Relaxed structures: P6422 TaSi2(0001) on P-3m1 HfSe2(0001)

4 cells of TaSi2(0001) on 7 of HfSe2(0001), with [11-20] along [5-4-10]; the film is strained by +4.2% and +4.2% in the plane and −1.5% along its normal. The learned potential PET-MAD placed the film on the substrate, for up to three pairs of terminations. DFT then relaxed up to 6 Å on each side of the interface, with the rest of the substrate held and the rest of the film rigid, and the same atoms of each slab alone.

The interface (28 Hf, 56 Se, 48 Si and 24 Ta atoms), relaxed in r2SCAN+rVV10:
156
Lattice="-1.8774 9.7552 0 -7.5095 -6.5034 0 0 0 50.4" pbc="T T F"
Se -7.512 -2.169 7.656
Se -3.757 -2.169 7.656
Se -5.635 1.083 7.656
Se -1.88 1.083 7.656
Se -7.512 4.334 7.656
Se -3.757 4.334 7.656
Se -1.88 7.586 7.656
Hf -5.636 -3.258 9.211
Hf -7.514 -0.006 9.211
Hf -3.759 -0.006 9.211
Hf -5.636 3.245 9.211
Hf -1.882 3.245 9.211
Hf -3.759 6.497 9.211
Hf -1.882 9.749 9.211
Se -7.511 -4.334 10.761
Se -5.634 -1.082 10.761
Se -1.879 -1.082 10.761
Se -7.511 2.17 10.761
Se -3.756 2.17 10.761
Se -5.634 5.422 10.761
Se -1.879 5.422 10.761
Se -7.51 -2.168 13.868
Se -3.755 -2.168 13.868
Se -5.632 1.084 13.868
Se -1.877 1.084 13.868
Se -7.51 4.336 13.868
Se -3.755 4.336 13.868
Se -1.877 7.587 13.868
Hf -5.632 -3.252 15.423
Hf -7.51 0 15.423
Hf -3.755 0 15.423
Hf 0 0 15.423
Hf -5.632 3.252 15.423
Hf -1.877 3.252 15.423
Hf -3.755 6.503 15.423
Se -7.51 -4.336 16.978
Se -5.632 -1.084 16.978
Se -1.877 -1.084 16.978
Se -7.51 2.168 16.978
Se -3.755 2.168 16.978
Se -5.632 5.42 16.978
Se -1.877 5.42 16.978
Se -7.51 -2.168 20.058
Se -3.755 -2.168 20.058
Se -5.632 1.084 20.058
Se -1.877 1.084 20.058
Se -7.51 4.336 20.058
Se -3.755 4.336 20.058
Se -1.877 7.587 20.058
Hf -5.632 -3.252 21.613
Hf -7.51 0 21.613
Hf -3.755 0 21.613
Hf 0 0 21.613
Hf -5.632 3.252 21.613
Hf -1.877 3.252 21.613
Hf -3.755 6.503 21.613
Se -7.51 -4.336 23.168
Se -5.632 -1.084 23.168
Se -1.877 -1.084 23.168
Se -7.51 2.168 23.168
Se -3.755 2.168 23.168
Se -5.632 5.42 23.168
Se -1.877 5.42 23.168
Se -3.798 -2.26 26.237
Se -5.668 1.027 26.199
Se -1.848 1.146 26.192
Se -7.493 4.321 26.224
Se -1.866 7.531 26.223
Se -7.503 -2.209 26.329
Se -3.728 4.32 26.253
Hf -3.693 -0.021 27.643
Hf -5.615 3.177 27.745
Hf -1.875 9.723 27.696
Hf -5.615 -3.337 27.843
Hf -7.497 -0.02 27.803
Hf -3.767 6.491 27.763
Hf -1.906 3.258 27.863
Se -1.871 -1.042 29.281
Se -3.769 2.03 29.312
Se -7.524 2.162 29.349
Se -7.565 -4.391 29.409
Se -5.538 -1.139 29.38
Se -5.588 5.267 29.421
Se -1.925 5.537 29.45
Si -1.327 -0.618 31.93
Si -4.371 1.542 31.971
Si -5.636 -3.808 32.121
Si -7.564 -1.774 32.094
Ta -4.909 -1.211 32.059
Si -6.778 0.681 32.102
Ta -0.769 2.136 32.06
Si -8.312 3.452 32.086
Ta -5.628 3.892 32.085
Si -2.605 4.106 32.069
Si -4.963 6.593 32.054
Ta -1.93 6.788 32.102
Ta -2.851 0.46 34.003
Ta -3.792 5.34 34.115
Si -2.937 7.986 34.147
Si -7.448 -5.471 34.201
Si -3.724 -2.167 34.169
Si -8.397 -0.626 34.191
Si -5.746 -0.118 34.21
Ta -7.54 2.086 34.174
Si -4.642 2.701 34.154
Si -1.962 3.088 34.167
Si -6.686 4.795 34.191
Ta -6.6 -2.79 34.304
Ta -4.263 -3.576 36.334
Si -3.238 -0.914 36.299
Ta -0.492 -0.372 36.315
Si -7.971 0.656 36.33
Ta -5.2 1.293 36.314
Si -2.453 1.833 36.3
Si -7.11 3.509 36.332
Si -4.181 3.921 36.315
Ta -1.424 4.492 36.333
Si -3.385 6.756 36.312
Si -7.006 -4.249 36.368
Si -6.194 -1.338 36.373
Si -5.687 -3.928 38.481
Si -7.518 -1.656 38.48
Ta -4.721 -1.166 38.487
Si -1.932 -0.676 38.481
Si -6.625 0.95 38.481
Si -3.763 1.595 38.48
Ta -0.967 2.086 38.487
Si -8.457 3.221 38.48
Ta -5.66 3.712 38.487
Si -2.87 4.201 38.481
Si -4.702 6.473 38.48
Ta -1.905 6.963 38.487
Si -7.474 -5.49 40.618
Ta -6.602 -2.792 40.634
Si -3.719 -2.238 40.618
Si -8.413 -0.612 40.618
Si -5.728 -0.099 40.616
Ta -2.847 0.46 40.634
Ta -7.54 2.086 40.634
Si -4.658 2.639 40.618
Si -1.973 3.152 40.616
Si -6.666 4.778 40.616
Ta -3.786 5.337 40.634
Si -2.912 8.03 40.616
Ta -4.257 -3.609 42.656
Ta -0.502 -0.358 42.656
Ta -5.196 1.268 42.656
Ta -1.441 4.52 42.656
Si -7.145 -4.217 42.777
Si -6.067 -1.364 42.78
Si -3.39 -0.965 42.777
Si -8.084 0.661 42.777
Si -2.312 1.888 42.78
Si -7.006 3.514 42.78
Si -4.329 3.912 42.777
Si -3.251 6.766 42.78

The strained slab of P6422 TaSi2(0001) alone (48 Si and 24 Ta atoms), relaxed in r2SCAN+rVV10:
72
Lattice="-1.8774 9.7552 0 -7.5095 -6.5034 0 0 0 24" pbc="T T F"
Si -5.823 -3.871 6.548
Si -7.388 -1.768 6.543
Si -1.384 -0.491 6.525
Si -4.325 1.362 6.519
Si -2.292 4.401 6.523
Si -5.289 6.226 6.519
Si -6.738 0.993 6.553
Si -8.353 3.124 6.55
Ta -4.832 -1.272 6.735
Ta -0.872 2.144 6.735
Ta -5.786 3.596 6.736
Ta -1.798 7.031 6.736
Si -3.655 -2.255 8.731
Ta -2.855 0.434 8.704
Si -4.594 2.624 8.729
Si -2.054 3.123 8.731
Ta -3.793 5.312 8.701
Si -2.992 8 8.73
Si -7.456 -5.514 8.781
Si -8.39 -0.641 8.779
Si -5.762 -0.121 8.781
Ta -7.549 2.06 8.846
Si -6.705 4.761 8.78
Ta -6.61 -2.817 8.855
Si -7.04 -4.264 10.938
Ta -4.269 -3.617 10.916
Si -6.176 -1.371 10.939
Si -3.274 -0.969 10.9
Ta -0.501 -0.393 10.916
Si -7.978 0.615 10.937
Ta -5.207 1.261 10.916
Si -2.433 1.837 10.901
Si -7.116 3.504 10.937
Si -4.214 3.91 10.899
Ta -1.438 4.486 10.916
Si -3.371 6.713 10.9
Si -5.694 -3.953 13.076
Si -7.526 -1.682 13.076
Ta -4.729 -1.191 13.082
Si -1.94 -0.702 13.076
Si -6.633 0.924 13.076
Si -3.771 1.57 13.076
Ta -0.975 2.06 13.082
Si -8.465 3.196 13.076
Ta -5.668 3.686 13.082
Si -2.879 4.176 13.076
Si -4.71 6.447 13.076
Ta -1.913 6.938 13.082
Si -7.482 -5.516 15.214
Ta -6.61 -2.818 15.229
Si -3.727 -2.264 15.214
Si -8.421 -0.638 15.214
Si -5.736 -0.125 15.212
Ta -2.855 0.434 15.229
Ta -7.548 2.06 15.229
Si -4.666 2.614 15.214
Si -1.981 3.127 15.212
Si -6.674 4.753 15.212
Ta -3.794 5.312 15.229
Si -2.92 8.005 15.212
Ta -4.265 -3.635 17.251
Ta -0.51 -0.383 17.251
Ta -5.204 1.243 17.251
Ta -1.449 4.494 17.251
Si -7.153 -4.242 17.372
Si -6.075 -1.389 17.375
Si -3.398 -0.991 17.372
Si -8.092 0.635 17.372
Si -2.32 1.863 17.375
Si -7.014 3.489 17.375
Si -4.337 3.887 17.372
Si -3.259 6.74 17.375
